Relaxed structures: F-43m GaAs(110) on F-43m SiGe(110)

3 cells of GaAs(110) on 3 of SiGe(110), with [1-1-2] along [1-1-2]; the film is strained by −2.1% and −2.1% in the plane and +1.3% along its normal. The learned potential PET-MAD placed the film on the substrate, for up to three pairs of terminations. DFT then relaxed up to 6 Å on each side of the interface, with the rest of the substrate held and the rest of the film rigid, and the same atoms of each slab alone.

The interface (36 As, 36 Ga, 36 Ge, 6 H and 36 Si atoms), relaxed in r2SCAN+rVV10:
150
Lattice="3.9106 5.5305 0 -7.8213 5.5305 0 0 0 60.48" pbc="T T F"
H 0.014 0.519 6.588
H -1.949 3.64 6.559
H 1.962 3.64 6.559
H -3.897 6.05 6.588
H 0.014 6.05 6.588
H -1.949 9.171 6.559
Si 0.007 1.399 7.796
Ge -1.948 2.748 7.811
Si -3.903 6.929 7.796
Si 0.007 6.929 7.796
Ge -5.858 8.278 7.811
Ge -1.948 8.278 7.811
Si -5.86 4.153 9.73
Si -1.95 4.153 9.73
Si 1.961 4.153 9.73
Ge -7.814 5.533 9.731
Ge -3.903 5.533 9.731
Ge 0.007 5.533 9.731
Si 0.003 1.384 11.684
Ge -1.952 2.767 11.685
Si -3.908 6.914 11.684
Si 0.003 6.914 11.684
Ge -5.862 8.297 11.685
Ge -1.952 8.297 11.685
Ge 0 0 13.639
Si -5.866 4.148 13.639
Si -1.955 4.148 13.639
Si 1.955 4.148 13.639
Ge -3.911 5.53 13.639
Ge 0 5.531 13.639
Si 0 1.383 15.595
Ge -1.955 2.765 15.595
Ge 1.955 2.765 15.595
Si -3.911 6.913 15.595
Si 0 6.913 15.595
Ge -1.955 8.296 15.595
Ge 0 0 17.55
Si -5.866 4.148 17.55
Si -1.955 4.148 17.55
Si 1.955 4.148 17.55
Ge -3.911 5.53 17.55
Ge 0 5.531 17.55
Si 0 1.383 19.505
Ge -1.955 2.765 19.505
Ge 1.955 2.765 19.505
Si -3.911 6.913 19.505
Si 0 6.913 19.505
Ge -1.955 8.296 19.505
Ge 0 0 21.461
Si -5.866 4.148 21.461
Si -1.955 4.148 21.461
Si 1.955 4.148 21.461
Ge -3.911 5.53 21.461
Ge 0 5.531 21.461
Si 0 1.383 23.416
Ge -1.955 2.765 23.416
Ge 1.955 2.765 23.416
Si -3.911 6.913 23.416
Si 0 6.913 23.416
Ge -1.955 8.296 23.416
Ge -7.781 5.533 25.325
Si -2.001 4.136 25.356
Si 1.986 4.177 25.398
Ge -3.929 5.545 25.388
Ge -0.028 5.492 25.386
Si -1.945 9.659 25.377
Si 0.07 1.514 27.149
Ge -2.031 2.617 27.197
Ge -1.956 8.289 27.348
Ge 2.023 2.862 27.416
Si -0.083 6.807 27.384
Si -3.912 6.917 27.372
Ge 0.124 0.243 29.071
Si -2.006 3.932 29.121
Ge -3.899 5.394 29.242
Si 2.05 4.402 29.326
Si -2.028 9.704 29.274
Ge -0.112 5.434 29.387
Ga -0.242 1.165 31.308
As -1.944 2.909 31.313
Ga -2.79 8.743 31.334
As -3.356 6.394 31.428
As 2.873 4.344 31.582
Ga -1.199 5.272 31.613
As 1.007 1.637 33.393
Ga -3.343 2.392 33.35
Ga -4.752 5.914 33.392
As -1.514 9.132 33.387
Ga 1.669 3.927 33.584
As -0.048 5.598 33.639
As -2.119 2.746 35.441
As -3.487 6.386 35.437
Ga -0.2 1.27 35.467
As 3.067 4.478 35.487
Ga -1.486 5.063 35.501
Ga -2.746 8.679 35.453
As 1.113 1.77 37.487
Ga 1.789 4.083 37.487
As -0.191 5.457 37.487
Ga -4.728 5.927 37.487
Ga 0.486 7.77 37.487
As -1.494 9.144 37.487
Ga -0.166 1.318 39.511
As -2.146 2.691 39.511
As 3.068 4.535 39.511
Ga -1.469 5.005 39.511
As -3.45 6.378 39.511
Ga -2.773 8.692 39.511
As 1.113 1.77 41.535
Ga 1.789 4.083 41.535
As -0.191 5.457 41.535
Ga -4.728 5.927 41.535
Ga 0.486 7.77 41.535
As -1.494 9.144 41.535
Ga -0.166 1.318 43.559
As -2.146 2.691 43.559
As 3.068 4.535 43.559
Ga -1.469 5.005 43.559
As -3.45 6.378 43.559
Ga -2.773 8.692 43.559
As 1.113 1.77 45.582
Ga 1.789 4.083 45.583
As -0.191 5.457 45.582
Ga -4.728 5.927 45.583
Ga 0.486 7.77 45.583
As -1.494 9.144 45.582
Ga -0.166 1.318 47.606
As -2.146 2.691 47.606
As 3.068 4.535 47.606
Ga -1.469 5.005 47.606
As -3.45 6.378 47.606
Ga -2.773 8.692 47.606
As 1.09 1.758 49.648
Ga 1.777 4.074 49.607
As -0.213 5.445 49.648
Ga -4.741 5.918 49.607
Ga 0.473 7.761 49.607
As -1.517 9.132 49.648
As -2.14 2.684 51.624
As 3.074 4.528 51.624
As -3.444 6.371 51.624
Ga -0.146 1.316 51.745
Ga -1.45 5.003 51.745
Ga -2.753 8.69 51.745
Ga 1.402 3.936 53.25
Ga -5.115 5.78 53.25
Ga 0.099 7.623 53.25
As 0.925 1.693 53.939
As -0.379 5.38 53.939
As -1.682 9.067 53.939

The strained slab of F-43m GaAs(110) alone (36 As and 36 Ga atoms), relaxed in r2SCAN+rVV10:
72
Lattice="3.9106 5.5305 0 -7.8213 5.5305 0 0 0 35.84" pbc="T T F"
As -2.338 2.623 6.527
As 2.876 4.467 6.527
As -3.642 6.31 6.527
Ga -0.556 1.179 7.22
Ga -1.86 4.866 7.22
Ga -3.163 8.553 7.22
Ga 1.807 4.089 8.72
Ga -4.71 5.933 8.72
Ga 0.504 7.776 8.72
As 1.114 1.77 8.842
As -0.189 5.457 8.842
As -1.493 9.144 8.842
As -2.174 2.683 10.813
As 3.04 4.527 10.813
As -3.478 6.37 10.813
Ga -0.183 1.313 10.862
Ga -1.487 5 10.862
Ga -2.791 8.687 10.862
As 1.107 1.771 12.861
Ga 1.784 4.085 12.861
As -0.197 5.458 12.861
Ga -4.734 5.928 12.861
Ga 0.48 7.771 12.861
As -1.5 9.145 12.861
Ga -0.172 1.319 14.885
As -2.152 2.693 14.885
As 3.062 4.536 14.885
Ga -1.475 5.006 14.885
As -3.455 6.38 14.885
Ga -2.779 8.693 14.885
As 1.107 1.771 16.908
Ga 1.784 4.085 16.909
As -0.197 5.458 16.908
Ga -4.734 5.928 16.909
Ga 0.48 7.771 16.909
As -1.5 9.145 16.908
Ga -0.172 1.319 18.932
As -2.152 2.693 18.932
As 3.062 4.536 18.932
Ga -1.475 5.006 18.932
As -3.455 6.38 18.932
Ga -2.779 8.693 18.932
As 1.107 1.771 20.956
Ga 1.784 4.085 20.956
As -0.197 5.458 20.956
Ga -4.734 5.928 20.956
Ga 0.48 7.771 20.956
As -1.5 9.145 20.956
Ga -0.172 1.319 22.98
As -2.152 2.693 22.98
As 3.062 4.536 22.98
Ga -1.475 5.006 22.98
As -3.455 6.38 22.98
Ga -2.779 8.693 22.98
As 1.085 1.759 25.022
Ga 1.771 4.076 24.981
As -0.219 5.446 25.022
Ga -4.747 5.919 24.981
Ga 0.467 7.763 24.981
As -1.523 9.133 25.022
As -2.146 2.685 26.998
As 3.068 4.529 26.998
As -3.449 6.372 26.998
Ga -0.152 1.317 27.119
Ga -1.455 5.004 27.119
Ga -2.759 8.691 27.119
Ga 1.396 3.938 28.623
Ga -5.121 5.781 28.623
Ga 0.093 7.625 28.623
As 0.919 1.694 29.312
As -0.385 5.381 29.312
As -1.688 9.068 29.312
